Relaxed structures: P213 CoSi(110) on Pm-3m Ni3Si(110)

2 cells of CoSi(110) on 3 of Ni3Si(110), with [1-10] along [1-11]; the film is strained by −3.2% and −3.2% in the plane and +2.8% along its normal. The learned potential PET-MAD placed the film on the substrate, for up to three pairs of terminations. DFT then relaxed up to 6 Å on each side of the interface, with the rest of the substrate held and the rest of the film rigid, and the same atoms of each slab alone.

The interface (32 Co, 45 Ni and 47 Si atoms), relaxed in r2SCAN+rVV10:
124
Lattice="3.4579 4.8902 0 -6.9158 4.8902 0 0 0 38.4" pbc="T T F"
Ni -0.001 0.004 7.177
Ni -3.458 4.894 7.177
Ni -0.001 4.894 7.177
Si -3.457 2.448 7.275
Si 0.001 2.448 7.275
Si -3.457 7.338 7.275
Ni -1.729 1.234 8.285
Ni -1.73 3.662 8.285
Ni 1.728 3.662 8.285
Ni -5.187 6.124 8.285
Ni -1.729 6.124 8.285
Ni -1.73 8.552 8.285
Si 0.002 0.002 9.541
Si -3.456 4.892 9.541
Si 0.002 4.892 9.541
Ni -3.458 2.447 9.592
Ni 0 2.447 9.592
Ni -3.458 7.337 9.592
Ni -5.187 3.673 10.766
Ni -1.729 3.673 10.766
Ni 1.729 3.673 10.766
Ni -5.187 6.108 10.765
Ni -1.729 6.108 10.765
Ni 1.728 6.108 10.765
Ni 0 0 11.986
Si -3.458 2.445 11.986
Si 0 2.445 11.986
Ni -3.458 4.89 11.986
Ni 0 4.89 11.986
Si -3.458 7.335 11.986
Ni -1.724 1.227 13.206
Ni -5.188 3.678 13.206
Ni -1.712 3.674 13.22
Ni 1.714 3.672 13.21
Ni -5.191 6.115 13.218
Ni -1.732 6.11 13.201
Si -0.003 0.009 14.39
Ni -3.459 2.459 14.38
Si -3.464 4.89 14.439
Si 0.005 4.89 14.426
Ni -3.462 7.348 14.401
Ni 0.007 2.436 14.467
Ni -1.762 6.099 15.633
Ni -1.738 1.236 15.65
Ni -1.722 3.67 15.69
Ni 1.728 3.67 15.654
Ni -5.136 6.125 15.689
Ni -1.742 8.565 15.66
Si -0.028 7.316 16.67
Ni -0.005 0.072 16.803
Si -3.44 7.355 16.802
Ni -3.447 4.847 16.942
Ni 0.005 4.907 16.871
Si 0.003 2.471 16.972
Ni -1.807 1.296 18.138
Ni 1.763 3.683 18.078
Ni -1.724 6.181 18.071
Ni -1.656 3.743 18.21
Ni -5.082 6.173 18.181
Ni -1.814 8.593 18.15
Si 0.034 0.218 19.041
Si -3.433 2.71 19.083
Si -0.02 4.824 19.386
Si -3.498 7.229 19.476
Co -0.002 2.473 19.618
Co -3.485 4.92 19.708
Co 2.024 3.937 20.439
Co -1.43 6.389 20.439
Co 1.162 6.389 20.637
Co -2.297 8.829 20.65
Co -1.606 3.935 21.107
Co -5.089 6.378 21.127
Si -0.28 0.79 21.352
Si -3.728 3.238 21.385
Si 0.435 3.192 21.822
Si -3.014 5.633 21.84
Si -0.387 5.612 22.247
Si -3.848 8.059 22.253
Si -1.797 2.3 22.817
Si -5.262 4.744 22.821
Co 1.666 4.941 22.871
Co -1.793 7.385 22.88
Co 0.29 1.486 23.512
Co -3.164 3.93 23.518
Co -0.561 3.934 23.783
Co -4.02 6.377 23.785
Co 0.097 6.376 24.42
Co -3.362 8.821 24.422
Si 1.452 3.191 24.45
Si -2.003 5.636 24.455
Si 2.202 5.647 25.05
Si -1.256 8.092 25.05
Si -2.119 3.203 25.447
Si -5.577 5.648 25.447
Co -0.053 2.506 26.04
Si -0.056 4.728 26.015
Co -3.511 4.951 26.04
Si -3.513 7.173 26.015
Co 2.027 3.927 26.68
Co -1.431 6.372 26.68
Co 1.18 6.383 26.94
Co -2.278 8.828 26.94
Si -0.263 0.757 27.632
Si -3.721 3.202 27.632
Co -1.638 3.927 27.584
Co -5.096 6.372 27.584
Si 0.47 3.181 28.214
Si -2.988 5.626 28.214
Si -0.382 5.655 28.579
Si -3.84 8.1 28.579
Co 1.685 4.963 29.12
Co -1.773 7.408 29.12
Si -1.766 2.31 29.295
Si -5.224 4.755 29.295
Co 0.288 1.478 29.85
Co -3.17 3.923 29.85
Co -0.507 3.979 30.045
Co -3.965 6.424 30.045
Co 0.069 6.381 30.693
Co -3.389 8.826 30.693
Si 1.454 3.156 30.772
Si -2.004 5.601 30.772
Si 2.124 5.602 31.291
Si -1.334 8.047 31.291

The strained slab of P213 CoSi(110) alone (32 Co and 32 Si atoms), relaxed in r2SCAN+rVV10:
64
Lattice="3.4579 4.8902 0 -6.9158 4.8902 0 0 0 25.6" pbc="T T F"
Si -2.108 3.316 6.68
Si -5.566 5.761 6.68
Si -0.007 4.756 7.193
Si -3.465 7.201 7.193
Co -0.075 2.54 7.308
Co -3.533 4.985 7.308
Co 2.018 3.868 7.943
Co -1.439 6.313 7.943
Co 1.179 6.411 8.132
Co -2.279 8.856 8.132
Si -0.307 0.735 8.73
Si -3.765 3.18 8.73
Co -1.654 3.931 8.856
Co -5.112 6.376 8.856
Si 0.464 3.21 9.427
Si -2.994 5.655 9.427
Si -0.379 5.669 9.799
Si -3.837 8.114 9.799
Si -1.783 2.287 10.383
Si -5.241 4.732 10.383
Co 1.673 4.965 10.431
Co -1.785 7.41 10.431
Co 0.303 1.482 11.07
Co -3.155 3.927 11.07
Co -0.555 3.957 11.349
Co -4.013 6.402 11.349
Si 1.448 3.202 12.006
Si -2.01 5.647 12.006
Co 0.087 6.387 11.968
Co -3.371 8.832 11.968
Si 2.202 5.66 12.604
Si -1.256 8.105 12.604
Si -2.119 3.216 13.001
Si -5.577 5.661 13.001
Co -0.053 2.519 13.594
Si -0.055 4.741 13.568
Co -3.511 4.965 13.594
Si -3.513 7.186 13.568
Co 2.028 3.941 14.234
Co -1.43 6.386 14.234
Co 1.181 6.397 14.494
Co -2.277 8.842 14.494
Co -1.638 3.94 15.138
Co -5.096 6.386 15.138
Si -0.263 0.77 15.185
Si -3.721 3.215 15.185
Si 0.47 3.195 15.767
Si -2.987 5.64 15.767
Si -0.381 5.668 16.132
Si -3.839 8.113 16.132
Co 1.686 4.976 16.674
Co -1.772 7.421 16.674
Si -1.766 2.324 16.849
Si -5.224 4.769 16.849
Co 0.289 1.491 17.403
Co -3.169 3.936 17.403
Co -0.507 3.992 17.599
Co -3.965 6.437 17.599
Co 0.069 6.394 18.247
Co -3.388 8.839 18.247
Si 1.454 3.169 18.326
Si -2.004 5.614 18.326
Si 2.124 5.615 18.845
Si -1.334 8.06 18.845

The interface (32 Co, 45 Ni and 47 Si atoms), relaxed in r2SCAN+rVV10:
124
Lattice="3.4579 4.8902 0 -6.9158 4.8902 0 0 0 38.4" pbc="T T F"
Ni -5.186 4.085 6.922
Ni -1.728 4.085 6.922
Ni 1.73 4.085 6.922
Ni -3.457 2.481 7.902
Ni 0.001 2.481 7.902
Ni -3.457 7.371 7.902
Si 0.001 0.057 8.004
Si -3.457 4.947 8.004
Si 0.001 4.947 8.004
Ni -5.187 6.068 9.031
Ni -1.729 6.068 9.031
Ni 1.728 6.068 9.031
Ni -1.729 3.602 9.198
Ni 1.729 3.602 9.198
Ni -1.729 8.492 9.198
Si 0.002 2.437 10.341
Si -3.455 7.327 10.341
Si 0.002 7.327 10.341
Ni -0.001 0.012 10.363
Ni -3.459 4.903 10.363
Ni -0.001 4.903 10.363
Ni -1.729 1.244 11.543
Ni -5.187 6.135 11.543
Ni -1.729 6.135 11.543
Ni -5.187 3.684 11.592
Ni -1.729 3.684 11.592
Ni 1.729 3.684 11.592
Si 0 0 12.785
Ni -3.458 2.445 12.785
Ni 0 2.445 12.785
Si -3.458 4.89 12.785
Si 0 4.89 12.785
Ni -3.458 7.335 12.785
Ni -1.733 1.233 14.04
Ni -1.701 3.664 14.001
Ni 1.708 3.675 14.025
Ni -5.19 6.111 13.982
Ni -1.723 6.072 13.964
Ni -1.748 8.51 14.05
Ni -3.516 4.849 15.17
Ni -6.881 4.907 15.2
Si -0.019 7.318 15.186
Si -3.494 7.354 15.197
Si 0.019 2.455 15.259
Ni 0.028 4.914 15.323
Ni -1.871 6.16 16.346
Ni -1.786 3.633 16.369
Ni -5.149 6.154 16.447
Ni -1.619 1.223 16.537
Ni 1.871 3.661 16.472
Ni -1.82 8.571 16.637
Si -3.425 4.902 17.488
Ni -0.072 7.152 17.545
Si 0.001 0.005 17.598
Si -0.481 4.921 17.696
Ni 0.121 2.632 17.753
Ni -3.24 7.146 18.226
Ni 1.423 4.769 18.671
Ni -2.024 3.612 18.79
Ni -5.166 5.586 18.834
Si -1.21 8.18 19.26
Si -0.978 1.602 19.39
Si 1.673 2.876 19.588
Si -1.941 5.711 19.802
Co -3.303 8.979 19.923
Co 0.195 6.514 20
Co -0.273 4.042 20.495
Co -3.789 6.518 20.71
Co -3.048 4.022 20.928
Co 0.484 1.596 20.989
Co 1.845 5.112 21.44
Si -5.085 4.843 21.472
Co -1.639 7.512 21.496
Si -1.621 2.451 21.581
Si -0.228 5.749 22.097
Si -3.702 8.256 22.11
Si 0.657 3.343 22.48
Si -2.815 5.739 22.546
Si -0.116 0.867 23.107
Si -3.584 3.316 23.1
Co -4.924 6.498 23.148
Co -1.453 4.053 23.154
Co -2.117 1.617 23.778
Co -5.579 4.056 23.779
Co 2.187 4.046 24.05
Co -1.26 6.482 24.051
Co 0.112 2.622 24.686
Si 0.114 4.845 24.719
Co -3.353 5.062 24.701
Si -3.349 7.29 24.712
Si -1.959 3.316 25.316
Si -5.417 5.761 25.316
Si -1.095 0.869 25.712
Si -4.553 3.314 25.712
Si 1.613 3.305 26.28
Si -1.845 5.75 26.28
Co 0.25 6.489 26.305
Co -3.208 8.934 26.305
Co -0.396 4.054 26.945
Co -3.854 6.499 26.945
Co 0.464 1.589 27.205
Co -2.994 4.034 27.205
Co 1.84 5.065 27.849
Co -1.618 7.51 27.849
Si -1.628 2.38 27.897
Si -5.086 4.825 27.897
Si -0.212 5.771 28.479
Si -3.67 8.216 28.479
Si 0.63 3.304 28.844
Si -2.828 5.749 28.844
Co -1.487 4.031 29.386
Co -4.944 6.476 29.386
Si -0.136 0.834 29.561
Si -3.594 3.279 29.561
Co -2.124 1.619 30.115
Co -5.582 4.065 30.115
Co 2.168 3.981 30.311
Co -1.289 6.426 30.311
Co 0.096 2.637 30.958
Si 0.14 4.852 31.037
Co -3.362 5.082 30.958
Si -3.318 7.297 31.037
Si -1.943 3.405 31.556
Si -5.401 5.85 31.556

The interface (32 Co, 45 Ni and 47 Si atoms), relaxed in r2SCAN+rVV10:
124
Lattice="3.4579 4.8902 0 -6.9158 4.8902 0 0 0 38.4" pbc="T T F"
Ni -5.185 3.703 7.141
Ni -1.727 3.703 7.141
Ni 1.731 3.703 7.141
Ni -5.186 6.084 7.142
Ni -1.728 6.084 7.142
Ni 1.73 6.084 7.142
Si 0.003 0.003 8.199
Si -3.455 4.893 8.199
Si 0.003 4.893 8.199
Ni -3.457 2.448 8.281
Ni 0.001 2.448 8.281
Ni -3.457 7.338 8.281
Ni -1.729 1.224 9.502
Ni -5.186 3.669 9.503
Ni -1.728 3.669 9.503
Ni 1.73 3.669 9.503
Ni -5.187 6.115 9.502
Ni -1.729 6.115 9.502
Ni 0 0.001 10.695
Si -3.455 2.446 10.695
Si 0.002 2.446 10.695
Ni -3.458 4.891 10.695
Ni 0 4.891 10.695
Si -3.455 7.337 10.695
Ni -1.729 1.223 11.915
Ni -5.187 3.668 11.915
Ni -1.729 3.668 11.915
Ni 1.729 3.668 11.915
Ni -5.187 6.113 11.915
Ni -1.729 6.113 11.915
Ni -0.003 2.451 13.14
Si -3.449 4.89 13.104
Si -0.014 4.881 13.129
Ni -0.003 7.331 13.131
Si -3.461 9.771 13.108
Ni -3.459 7.328 13.163
Ni -5.175 3.675 14.327
Ni 1.714 6.069 14.296
Ni -1.751 3.637 14.373
Ni 1.72 3.635 14.415
Ni -5.204 6.108 14.358
Ni -1.703 6.125 14.391
Ni -3.428 4.928 15.533
Ni -3.467 9.757 15.546
Si -3.457 2.445 15.596
Si -0.03 2.437 15.551
Ni -0.039 4.843 15.586
Si -3.44 7.332 15.613
Ni -5.153 3.655 16.749
Ni 1.651 6.077 16.673
Ni -5.144 6.131 16.815
Ni -1.717 3.707 16.873
Ni 1.669 3.667 16.95
Ni -1.701 6.114 16.952
Si -3.56 4.843 17.805
Si -6.855 4.877 17.833
Ni -0.187 2.219 17.93
Ni -3.345 2.429 18.122
Si 0.121 4.968 18.06
Ni -3.381 7.496 18.196
Si -5.286 6.648 19.137
Si -1.916 3.772 19.218
Si -1.401 6.692 19.547
Si 2.258 4.112 19.748
Co -3.325 5.691 19.826
Co 0.181 3.446 19.883
Co 0.647 5.814 20.336
Co -0.05 0.953 20.515
Co -2.763 8.191 20.561
Co -3.582 3.313 20.673
Si -1.477 2.501 21.31
Co -1.517 4.755 21.318
Si -4.952 4.966 21.287
Co -4.955 7.211 21.358
Si 0.557 4.116 21.975
Si -2.892 6.491 21.987
Si -0.309 6.519 22.296
Si -3.766 8.993 22.353
Si 0.453 1.648 22.894
Si -3.003 4.075 22.9
Co 1.809 5.799 22.932
Co -1.64 8.236 22.948
Co -1.003 3.335 23.578
Co -4.467 5.782 23.584
Co 1.605 3.359 23.881
Co -1.847 5.79 23.876
Co -3.229 2.332 24.489
Co -6.686 4.786 24.498
Si 0.226 5 24.53
Si -3.227 7.443 24.526
Si -1.161 1.636 25.123
Si -4.618 4.081 25.123
Si -2.024 4.082 25.52
Si -5.482 6.527 25.52
Co 0.088 3.353 26.113
Si 2.183 4.091 26.088
Co -3.37 5.798 26.113
Si -1.274 6.537 26.088
Co 0.735 5.788 26.753
Co -2.723 8.233 26.753
Co -0.126 0.918 27.013
Co -3.583 3.363 27.013
Si -1.491 2.572 27.705
Co -1.502 4.777 27.657
Si -4.949 5.017 27.705
Co -4.96 7.222 27.657
Si 0.55 4.071 28.287
Si -2.908 6.516 28.287
Si -0.292 6.538 28.652
Si -3.75 8.983 28.652
Co 1.825 5.811 29.194
Co -1.633 8.256 29.194
Si 0.474 1.673 29.369
Si -2.984 4.118 29.369
Co -0.995 3.332 29.923
Co -4.453 5.777 29.923
Co 1.628 3.416 30.119
Co -1.83 5.861 30.119
Co -3.215 2.315 30.766
Co -6.673 4.76 30.766
Si 0.198 4.99 30.845
Si -3.259 7.435 30.845
Si -1.177 1.547 31.364
Si -4.635 3.992 31.364
